Relaxed structures from a DFT study of the aqueous cleavage of the Si-O bond of SiF3-OSiF3 (a cluster model of SiO2) by HF; 3 further explicit waters

They can include metastable forms and fragments. Learned potentials proposed many of the starting structures.

The reactants' complex (7 F, 7 H, 4 O and 2 Si atoms, singlet), relaxed in B3LYP-D4 in a continuum of water:
20
pbc="F F F"
F 1.83 -0.497 -0.576
Si 1.092 -1.801 -0.086
F 1.08 -2.858 -1.263
F 2.026 -2.443 1.025
O -0.379 -1.624 0.506
Si -1.509 -0.98 1.425
F -1.732 0.563 1.185
F -2.881 -1.675 1.036
F -1.314 -1.269 2.965
F 0.91 0.197 2.104
O -0.31 2.084 -1.299
O 1.145 2.273 0.917
O -0.493 -0.534 -2.143
H 1.007 1.097 1.611
H 0.067 2.58 -2.042
H -0.386 1.153 -1.621
H 0.777 3.011 1.428
H 0.603 2.223 0.074
H -0.132 -0.633 -3.038
H -1.402 -0.869 -2.209

The products' complex (7 F, 7 H, 4 O and 2 Si atoms, singlet), relaxed in B3LYP-D4 in a continuum of water:
20
pbc="F F F"
F 1.434 -1.869 0.036
Si 2.22 -1.038 -1.064
F 3.18 -2.091 -1.775
F 3.206 -0.043 -0.317
O 1.331 -0.383 -2.201
Si 0.108 0.697 2.136
F 0.556 0.817 0.516
F -0.234 2.293 2.16
F -0.367 0.56 3.748
F 1.628 0.268 2.538
O -1.949 -0.874 -0.6
O -0.871 1.069 -1.894
O -1.051 -0.441 1.689
H -0.723 1.795 -1.263
H -1.615 -0.097 -1.173
H -2.922 -0.836 -0.573
H 0.537 0.204 -2.066
H -1.282 1.462 -2.682
H -1.604 -0.783 2.408
H -1.582 -0.711 0.376

An intermediate (7 F, 7 H, 4 O and 2 Si atoms, singlet), relaxed in B3LYP-D4 in a continuum of water:
20
pbc="F F F"
F -1.327 0.643 2.578
Si -1.863 0.008 1.229
F -2.294 1.208 0.287
F -3.197 -0.765 1.605
O -0.762 -0.938 0.597
Si -0.476 -1.892 -0.742
F -0.744 -3.493 -0.7
F -2.033 -1.632 -1.32
F 1.108 -2.158 -0.197
F 0.137 -1.198 -2.093
O 2.393 -0.113 1.076
O 0.873 1.787 0.488
O 0.409 1.631 -1.99
H 1.53 1.003 0.755
H 0.315 0.686 -2.216
H 2.407 -0.274 2.033
H 0.682 1.742 -0.539
H 1.984 -0.914 0.68
H -0.446 2.033 -2.213
H 1.305 2.637 0.684

An intermediate (7 F, 7 H, 4 O and 2 Si atoms, singlet), relaxed in B3LYP-D4 in a continuum of water:
20
pbc="F F F"
F -3.78 1.674 0.569
Si -2.766 0.459 0.664
F -3.043 -0.248 2.056
F -3.186 -0.58 -0.46
O -1.246 0.891 0.577
Si -0.186 1.559 -0.536
F 0.135 3.149 -0.421
F 1.103 1.231 0.523
F -1.456 1.879 -1.61
F 1.781 -2.485 0.679
O 2.366 -1.13 -1.37
O 0.571 0.592 -1.68
O 1.001 -0.855 2.205
H 0.974 -0.02 1.68
H 2.384 -1.7 -2.161
H 1.617 -0.407 -1.499
H 0.108 0.497 -2.528
H 2.132 -1.711 -0.566
H 1.402 -1.769 1.394
H 0.086 -1.026 2.485

An intermediate (7 F, 7 H, 4 O and 2 Si atoms, singlet), relaxed in B3LYP-D4 in a continuum of water:
20
pbc="F F F"
F -2.194 0.134 3.094
Si -1.744 1.193 2.004
F -2.679 0.984 0.741
F -2.088 2.624 2.592
O -0.2 1.113 1.653
Si 0.905 0.027 1.035
F 2.11 1.167 1.041
F 1.727 -0.912 2.071
F -0.291 -1.17 0.904
F -0.246 -1.547 -2.295
O 2.766 1.136 -2.048
O 1.129 -0.107 -0.663
O -2.114 -2.171 -0.937
H -1.792 -1.866 -0.066
H 2.609 2.095 -2.03
H 1.846 0.453 -1.22
H 0.588 -0.7 -1.266
H 3.676 1.02 -1.726
H -1.095 -1.828 -1.762
H -2.912 -1.646 -1.123

An intermediate (7 F, 7 H, 4 O and 2 Si atoms, singlet), relaxed in B3LYP-D4 in a continuum of water:
20
pbc="F F F"
F -2.203 -0.808 -2.046
Si -2.121 0.276 -0.881
F -3.043 1.483 -1.358
F -2.882 -0.383 0.354
O -0.629 0.661 -0.597
Si 0.235 1.754 0.45
F -1.196 2.195 1.219
F 0.183 3.032 -0.617
F 1.148 2.575 1.587
F 1.704 1.164 -0.263
O 0.442 -2.225 0.553
O 1.771 -1.129 -1.316
O 0.349 0.263 1.68
H 1.756 -0.171 -0.979
H -0.409 -2.637 0.324
H 0.933 -2.896 1.058
H 1.311 -1.155 -2.176
H 1.216 -1.669 -0.631
H 0.365 -0.658 1.308
H 1.069 0.328 2.33
